Relaxed structures: P4/nmm AgLaOS(102) on I-42d CuAlTe2(001)

3 cells of AgLaOS(102) on 4 of CuAlTe2(001), with [20-1] along [100]; the film is strained by −0.7% and −1.0% in the plane and +1.0% along its normal. The learned potential PET-MAD placed the film on the substrate, for up to three pairs of terminations. DFT then relaxed up to 6 Å on each side of the interface, with the rest of the substrate held and the rest of the film rigid, and the same atoms of each slab alone.

The interface (36 Ag, 28 Al, 28 Cu, 36 La, 36 O, 36 S and 56 Te atoms), relaxed in r2SCAN+rVV10:
256
Lattice="12.0345 0 0 0 12.0345 0 0 0 53.76" pbc="T T F"
Te 4.414 4.869 6.522
Te 10.431 4.869 6.522
Te 4.414 10.886 6.522
Te 10.431 10.886 6.522
Cu 3.63 3.642 8.52
Cu 9.648 3.642 8.52
Cu 3.63 9.66 8.52
Cu 9.648 9.66 8.52
Al 5.474 5.573 8.615
Al 11.492 5.573 8.615
Al 5.474 11.591 8.615
Al 11.492 11.591 8.615
Te 1.518 4.511 9.841
Te 7.535 4.511 9.841
Te 1.518 10.528 9.841
Te 7.535 10.528 9.841
Te 4.419 1.603 9.884
Te 10.437 1.603 9.884
Te 4.419 7.62 9.884
Te 10.437 7.62 9.884
Cu 2.993 6.016 11.34
Cu 9.01 6.016 11.34
Cu 2.993 12.033 11.34
Cu 9.01 12.033 11.34
Al 0.026 3.001 11.388
Al 6.043 3.001 11.388
Al 0.026 9.018 11.388
Al 6.043 9.018 11.388
Te 1.504 1.451 12.87
Te 7.522 1.451 12.87
Te 4.513 4.566 12.87
Te 10.53 4.566 12.87
Te 1.504 7.468 12.87
Te 7.522 7.468 12.87
Te 4.513 10.584 12.87
Te 10.53 10.584 12.87
Cu 0 0 14.365
Cu 6.017 0 14.365
Al 3.009 3.009 14.365
Al 9.026 3.009 14.365
Cu 0 6.017 14.365
Cu 6.017 6.017 14.365
Al 3.009 9.026 14.365
Al 9.026 9.026 14.365
Te 4.566 1.504 15.86
Te 10.584 1.504 15.86
Te 1.451 4.513 15.86
Te 7.468 4.513 15.86
Te 4.566 7.522 15.86
Te 10.584 7.522 15.86
Te 1.451 10.53 15.86
Te 7.468 10.53 15.86
Al 3.009 0 17.355
Al 9.026 0 17.355
Cu 0 3.009 17.355
Cu 6.017 3.009 17.355
Al 3.009 6.017 17.355
Al 9.026 6.017 17.355
Cu 0 9.026 17.355
Cu 6.017 9.026 17.355
Te 1.504 1.558 18.85
Te 7.522 1.558 18.85
Te 4.513 4.459 18.85
Te 10.53 4.459 18.85
Te 1.504 7.575 18.85
Te 7.522 7.575 18.85
Te 4.513 10.477 18.85
Te 10.53 10.477 18.85
Al 0 0 20.345
Al 6.017 0 20.345
Cu 3.009 3.009 20.345
Cu 9.026 3.009 20.345
Al 0 6.017 20.345
Al 6.017 6.017 20.345
Cu 3.009 9.026 20.345
Cu 9.026 9.026 20.345
Te 4.459 1.504 21.84
Te 10.477 1.504 21.84
Te 1.558 4.513 21.84
Te 7.575 4.513 21.84
Te 4.459 7.522 21.84
Te 10.477 7.522 21.84
Te 1.558 10.53 21.84
Te 7.575 10.53 21.84
Al 0.016 2.961 23.315
Al 6.045 2.96 23.337
Cu 9.05 6.016 23.349
Al 0.021 8.976 23.319
Al 6.013 9.009 23.333
Cu 9.034 0.014 23.374
Cu 3.043 6.002 23.382
Cu 3.033 12.028 23.366
Te 10.625 4.56 24.799
Te 7.559 7.52 24.826
Te 10.686 10.636 24.793
Te 1.548 1.485 24.884
Te 7.528 1.472 24.921
Te 4.666 4.618 24.869
Te 1.531 7.479 24.893
Te 4.577 10.605 24.879
Al 2.503 3.656 25.997
Al 8.594 9.62 26.009
Al 8.547 3.591 26.111
Al 2.452 9.634 26.105
Cu 0.587 5.396 26.157
Cu 6.707 5.443 26.177
Cu 6.662 11.336 26.164
Cu 0.644 11.467 26.207
Te 8.305 5.088 28.056
Te 8.069 10.74 28.14
Te 1.76 4.603 28.246
Te 1.59 10.474 28.304
Ag 0.809 2.515 29.693
O 5.925 7.156 30.534
O 5.941 3.122 30.611
O 5.958 11.214 30.617
S 9.31 7.192 30.805
S 9.208 3.075 30.851
Ag 11.604 10.483 30.878
Ag 11.835 7.213 31.019
S 9.289 11.162 31.025
Ag 11.226 4.302 31.169
La 6.857 5.142 31.293
La 6.855 9.154 31.264
La 3.751 11.181 31.349
La 6.887 1.149 31.422
Ag 10.866 1.247 31.419
La 3.762 3.151 31.388
La 3.739 7.162 31.353
S 1.327 1.104 31.608
S 1.343 5.194 31.722
S 1.382 9.124 31.683
O 4.657 1.147 32.134
O 4.669 5.166 32.1
O 4.678 9.168 32.081
Ag 10.017 8.833 32.58
Ag 9.792 6.081 32.907
Ag 9.533 3.14 33.395
Ag 9.536 11.43 33.511
O 3.369 7.176 33.634
O 3.364 11.178 33.635
O 3.38 3.165 33.659
S 6.733 7.168 33.947
S 6.736 3.166 33.958
S 6.747 11.195 33.986
La 1.088 3.169 34.309
La 1.088 7.18 34.33
La 1.08 11.177 34.315
La 4.304 1.146 34.504
La 4.316 5.179 34.492
La 4.319 9.177 34.475
S 10.678 1.217 34.81
S 10.69 5.12 34.901
Ag 8.148 9.103 34.898
S 10.71 9.224 34.89
Ag 8.075 5.214 35.025
O 2.027 1.155 35.13
Ag 8.068 1.215 35.091
O 2.043 5.173 35.151
O 2.048 9.185 35.15
O 0.692 3.17 36.648
Ag 6.724 3.171 36.636
O 0.692 7.182 36.648
Ag 6.724 7.183 36.636
O 0.692 11.193 36.648
Ag 6.724 11.194 36.636
S 4.082 3.171 37.001
S 4.082 7.183 37.001
S 4.082 11.194 37.001
La 10.468 3.171 37.346
La 10.468 7.182 37.346
La 10.468 11.194 37.346
La 1.618 1.163 37.476
La 1.618 5.174 37.476
La 1.618 9.186 37.476
S 8.013 1.165 37.825
S 8.013 5.176 37.825
S 8.013 9.188 37.825
Ag 5.381 1.165 38.169
O 11.389 1.165 38.176
Ag 5.381 5.177 38.169
O 11.389 5.177 38.176
Ag 5.381 9.188 38.169
O 11.389 9.188 38.176
Ag 4.033 3.171 39.677
O 10.035 3.17 39.69
Ag 4.033 7.183 39.677
O 10.035 7.182 39.69
Ag 4.033 11.194 39.677
O 10.035 11.193 39.69
S 1.391 3.171 40.042
S 1.391 7.183 40.042
S 1.391 11.194 40.042
La 7.777 3.171 40.387
La 7.777 7.182 40.387
La 7.777 11.194 40.387
La 10.961 1.163 40.517
La 10.961 5.174 40.517
La 10.961 9.186 40.517
S 5.322 1.165 40.866
S 5.322 5.176 40.866
S 5.322 9.188 40.866
Ag 2.69 1.165 41.211
O 8.698 1.165 41.218
Ag 2.69 5.177 41.211
O 8.698 5.177 41.218
Ag 2.69 9.188 41.211
O 8.698 9.188 41.218
Ag 1.295 3.169 42.691
O 7.34 3.17 42.731
Ag 1.295 7.181 42.691
O 7.34 7.181 42.731
Ag 1.295 11.192 42.691
O 7.34 11.193 42.731
S 10.701 3.172 43.067
S 10.701 7.183 43.067
S 10.701 11.195 43.067
La 5.059 3.17 43.35
La 5.059 7.181 43.35
La 5.059 11.193 43.35
La 8.276 1.161 43.549
La 8.276 5.172 43.549
La 8.276 9.184 43.549
S 2.627 1.167 43.885
S 2.627 5.179 43.885
S 2.627 9.19 43.885
Ag 0.033 1.164 44.246
O 5.98 1.166 44.203
Ag 0.033 5.175 44.246
O 5.98 5.177 44.203
Ag 0.033 9.187 44.246
O 5.98 9.189 44.203
O 4.612 3.17 45.704
Ag 10.849 3.17 45.733
O 4.612 7.181 45.704
Ag 10.849 7.182 45.733
O 4.612 11.193 45.704
Ag 10.849 11.193 45.733
S 7.925 3.171 46.347
S 7.925 7.182 46.347
S 7.925 11.194 46.347
La 5.539 1.164 46.465
La 2.394 3.173 46.473
La 5.539 5.175 46.465
La 2.394 7.184 46.473
La 5.539 9.187 46.465
La 2.394 11.196 46.473
S 11.978 1.166 46.943
S 11.978 5.178 46.943
S 11.978 9.19 46.943
Ag 9.356 1.163 46.957
Ag 9.356 5.175 46.957
Ag 9.356 9.187 46.957
O 3.313 1.167 47.222
O 3.313 5.179 47.222
O 3.313 9.191 47.222

The strained slab of P4/nmm AgLaOS(102) alone (36 Ag, 36 La, 36 O and 36 S atoms), relaxed in r2SCAN+rVV10:
144
Lattice="12.0345 0 0 0 12.0345 0 0 0 30.24" pbc="T T F"
O 5.96 3.166 6.794
Ag 10.09 5.179 6.828
O 5.959 7.189 6.794
O 5.988 11.195 6.822
S 9.398 2.905 6.921
S 9.398 7.452 6.922
Ag 11.995 3.205 7.246
Ag 11.997 7.152 7.243
Ag 11.932 11.2 7.187
S 9.371 11.196 7.256
La 6.827 5.178 7.505
La 6.913 1.142 7.584
La 3.752 3.153 7.598
La 3.752 7.202 7.598
La 6.913 9.212 7.584
La 3.761 11.195 7.613
S 1.379 1.151 7.791
S 1.396 5.178 7.773
S 1.377 9.207 7.788
O 4.708 1.162 8.343
O 4.687 5.178 8.32
O 4.707 9.193 8.343
Ag 10.504 1.169 8.524
Ag 10.51 9.19 8.52
Ag 9.589 3.673 9.345
Ag 9.588 6.689 9.348
O 3.404 3.172 9.866
O 3.403 7.182 9.866
O 3.406 11.194 9.875
Ag 9.25 11.194 9.977
S 6.774 3.198 10.115
S 6.773 7.157 10.115
S 6.725 11.194 10.214
La 1.117 3.165 10.53
La 1.116 7.188 10.53
La 1.104 11.194 10.529
La 4.342 1.163 10.723
La 4.331 5.177 10.711
La 4.342 9.191 10.723
S 10.747 1.167 11.049
S 10.705 5.178 11.012
S 10.747 9.188 11.048
Ag 8.229 1.445 11.2
Ag 8.231 8.906 11.198
O 2.06 5.177 11.349
Ag 8.081 5.178 11.311
O 2.064 1.167 11.35
O 2.064 9.187 11.35
Ag 6.75 3.172 12.845
Ag 6.75 7.184 12.845
Ag 6.75 11.195 12.845
O 0.718 3.171 12.857
O 0.718 7.182 12.857
O 0.718 11.194 12.857
S 4.108 3.171 13.21
S 4.108 7.183 13.21
S 4.108 11.194 13.21
La 10.494 3.171 13.555
La 10.494 7.183 13.555
La 10.494 11.194 13.555
La 1.644 1.163 13.684
La 1.644 5.175 13.684
La 1.644 9.186 13.684
S 8.039 1.165 14.033
S 8.039 5.176 14.033
S 8.039 9.188 14.033
Ag 5.407 1.166 14.378
O 11.415 1.166 14.385
Ag 5.407 5.178 14.378
O 11.415 5.177 14.385
Ag 5.407 9.189 14.378
O 11.415 9.189 14.385
Ag 4.059 3.172 15.886
O 10.061 3.171 15.898
Ag 4.059 7.184 15.886
O 10.061 7.182 15.898
Ag 4.059 11.195 15.886
O 10.061 11.194 15.898
S 1.417 3.171 16.251
S 1.417 7.183 16.251
S 1.417 11.194 16.251
La 7.803 3.171 16.596
La 7.803 7.183 16.596
La 7.803 11.194 16.596
La 10.987 1.163 16.726
La 10.987 5.175 16.726
La 10.987 9.186 16.726
S 5.348 1.165 17.075
S 5.348 5.176 17.075
S 5.348 9.188 17.075
Ag 2.716 1.166 17.42
O 8.724 1.166 17.426
Ag 2.716 5.178 17.42
O 8.724 5.177 17.426
Ag 2.716 9.189 17.42
O 8.724 9.189 17.426
Ag 1.321 3.17 18.9
O 7.367 3.171 18.94
Ag 1.321 7.181 18.9
O 7.367 7.182 18.94
Ag 1.321 11.193 18.9
O 7.367 11.194 18.94
S 10.727 3.172 19.276
S 10.727 7.184 19.276
S 10.727 11.195 19.276
La 5.085 3.171 19.559
La 5.085 7.182 19.559
La 5.085 11.194 19.559
La 8.302 1.161 19.758
La 8.302 5.173 19.758
La 8.302 9.184 19.758
S 2.653 1.168 20.094
S 2.653 5.179 20.094
S 2.653 9.191 20.094
O 6.006 1.166 20.412
O 6.006 5.178 20.412
O 6.006 9.189 20.412
Ag 0.059 1.164 20.455
Ag 0.059 5.176 20.455
Ag 0.059 9.187 20.455
O 4.638 3.17 21.913
Ag 10.875 3.171 21.942
O 4.638 7.182 21.913
Ag 10.875 7.182 21.942
O 4.638 11.193 21.913
Ag 10.875 11.194 21.942
S 7.951 3.171 22.556
S 7.951 7.183 22.556
S 7.951 11.194 22.556
La 5.565 1.164 22.674
La 2.42 3.173 22.682
La 5.565 5.176 22.674
La 2.42 7.185 22.682
La 5.565 9.187 22.674
La 2.42 11.196 22.682
Ag 9.382 1.164 23.166
S 12.004 1.167 23.152
Ag 9.382 5.176 23.166
S 12.004 5.178 23.152
Ag 9.382 9.187 23.166
S 12.004 9.19 23.152
O 3.339 1.168 23.43
O 3.339 5.179 23.43
O 3.339 9.191 23.43
